Relaxed surfaces of CaIr2Si2 (P4/nmm)

Miller indices refer to the conventional cell with roughly a = 4.2 Å, c = 9.8 Å. A slab's termination, or an adsorbate's site, needn't be the most stable one. Unless it was free, the lattice is the bulk crystal's, which may come from another functional.

A (001) slab (4 Ca, 8 Ir and 8 Si atoms), relaxed in r2SCAN with the first 10 atoms held:
20
Lattice="4.1037 0 0 0 4.1037 0 0 0 33.6471" pbc="T T F"
Ir 1.026 1.026 12.456
Si 3.078 1.026 13.731
Si 1.026 3.078 13.731
Ir 3.078 3.078 15.006
Ca 1.026 1.026 16.204
Si 3.078 3.078 17.443
Ir 3.078 1.026 18.698
Ir 1.026 3.078 18.698
Si 1.026 1.026 19.953
Ca 3.078 3.078 21.191
Si 3.078 3.078 7.591
Ir 3.078 1.026 8.751
Ir 1.026 3.078 8.751
Si 1.026 1.026 9.983
Ca 3.078 3.078 11.178
Ir 1.026 1.026 22.414
Si 3.078 1.026 23.682
Si 1.026 3.078 23.682
Ir 3.078 3.078 24.905
Ca 1.026 1.026 26.032

A (001) slab (8 Ca, 16 Ir and 16 Si atoms), relaxed in r2SCAN with the first 22 atoms held:
40
Lattice="5.8035 0 0 0 5.8035 0 0 0 34.8856" pbc="T T F"
Ca 4.353 0 12.497
Ca 1.451 2.902 12.497
Ir 1.451 0 13.695
Ir 4.353 2.902 13.695
Si 0 1.451 14.97
Si 2.902 1.451 14.97
Si 0 4.353 14.97
Si 2.902 4.353 14.97
Ir 4.353 0 16.245
Ir 1.451 2.902 16.245
Ca 1.451 0 17.443
Ca 4.353 2.902 17.443
Si 4.353 0 18.681
Si 1.451 2.902 18.681
Ir 0 1.451 19.936
Ir 2.902 1.451 19.936
Ir 0 4.353 19.936
Ir 2.902 4.353 19.936
Si 1.451 0 21.191
Si 4.353 2.902 21.191
Ca 4.353 0 22.43
Ca 1.451 2.902 22.43
Ca 1.451 0 7.751
Si 4.353 0 8.779
Si 1.451 2.902 8.779
Ir 2.912 1.461 9.995
Ir 5.793 1.461 9.995
Ir 2.912 4.342 9.995
Ir 5.793 4.342 9.995
Si 1.451 0 11.245
Si 4.353 2.902 11.271
Ir 1.451 0 23.598
Ir 4.353 2.902 23.693
Si 0.047 1.404 24.947
Si 2.855 1.404 24.947
Si 0.047 4.399 24.947
Si 2.855 4.399 24.947
Ir 4.353 0 26.128
Ir 1.451 2.902 26.128
Ca 4.353 2.902 27.261

A (103) slab (8 Ca, 16 Ir and 16 Si atoms), relaxed in r2SCAN:
40
Lattice="4.1037 0 0 0 15.8184 0 0 0 24.0388" pbc="T T F"
Si 3.078 5.549 7.737
Ir 3.078 3.183 7.807
Si 1.026 11.104 7.837
Ir 1.026 13.454 7.779
Ca 1.026 0.747 8.059
Ca 3.078 8.68 8.064
Si 3.078 14.246 8.532
Ir 1.026 6.298 8.57
Si 1.026 3.885 8.745
Ir 3.078 11.786 8.799
Si 3.078 2.402 10.019
Ir 1.026 10.192 10.068
Ir 3.078 0.014 10.394
Si 1.026 7.836 10.392
Ca 1.026 13.412 10.712
Ca 3.078 5.484 10.831
Ir 1.026 3.162 11.041
Si 3.078 11.028 11.033
Si 1.026 0.774 11.385
Ir 3.078 8.625 11.37
Ir 1.026 7.043 12.669
Si 3.078 14.894 12.654
Si 1.026 4.64 13.005
Ir 3.078 12.506 12.998
Ca 1.026 10.184 13.208
Ca 3.078 2.256 13.327
Si 3.078 7.832 13.647
Ir 1.026 15.654 13.645
Ir 3.078 5.476 13.971
Si 1.026 13.266 14.02
Ir 1.026 3.882 15.239
Si 3.078 11.783 15.293
Si 1.026 1.422 15.507
Ir 3.078 9.369 15.469
Ca 1.026 6.988 15.975
Ca 3.078 14.921 15.98
Si 3.078 4.564 16.202
Ir 1.026 12.485 16.232
Ir 3.078 2.214 16.259
Si 1.026 10.119 16.302

A (101) slab (6 Ca, 12 Ir and 12 Si atoms), relaxed in r2SCAN:
30
Lattice="4.1037 0 0 0 10.7471 0 0 0 26.406" pbc="T T F"
Ca 3.078 5.999 7.639
Si 3.078 2.85 8.517
Ir 1.026 8.11 8.691
Si 3.078 9.227 8.84
Ir 1.026 3.939 8.888
Ir 3.078 0.766 9.735
Si 1.026 6.106 9.919
Si 1.026 1.936 10.282
Ir 3.078 7.244 10.43
Ca 3.078 4.173 11.302
Ca 1.026 9.604 11.278
Si 3.078 1.072 12.143
Ir 1.026 6.458 12.29
Ir 1.026 2.203 12.709
Si 3.078 7.637 12.774
Si 1.026 4.456 13.632
Ir 3.078 9.89 13.697
Ir 3.078 5.634 14.116
Si 1.026 0.274 14.263
Ca 3.078 2.489 15.128
Ca 1.026 7.919 15.104
Ir 1.026 4.848 15.976
Si 3.078 10.156 16.124
Si 3.078 5.987 16.487
Ir 1.026 0.579 16.671
Ir 3.078 8.153 17.518
Si 1.026 2.865 17.566
Ir 3.078 3.983 17.715
Si 1.026 9.243 17.889
Ca 1.026 6.093 18.767

A (100) slab (6 Ca, 12 Ir and 12 Si atoms), relaxed in r2SCAN:
30
Lattice="4.1037 0 0 0 9.9328 0 0 0 25.2792" pbc="T T F"
Ir 1.026 3.694 7.447
Si 1.026 1.281 7.51
Si 3.078 4.875 7.502
Ca 1.026 7.551 7.496
Ir 3.078 0.165 7.695
Ca 3.078 2.511 9.543
Si 1.026 4.922 9.475
Ir 3.078 6.238 9.49
Ir 1.026 0.002 9.621
Si 3.078 8.686 9.568
Ir 3.078 0.013 11.627
Si 1.026 1.285 11.636
Ir 1.026 3.716 11.605
Si 3.078 4.967 11.559
Ca 1.026 7.413 11.592
Si 3.078 8.648 13.643
Ca 3.078 2.519 13.687
Si 1.026 4.966 13.72
Ir 3.078 6.217 13.674
Ir 1.026 9.92 13.652
Si 1.026 1.247 15.711
Ca 1.026 7.421 15.736
Ir 3.078 9.931 15.658
Ir 1.026 3.695 15.789
Si 3.078 5.011 15.804
Ir 1.026 9.767 17.584
Ca 3.078 2.381 17.783
Si 1.026 5.058 17.777
Ir 3.078 6.238 17.833
Si 3.078 8.652 17.769
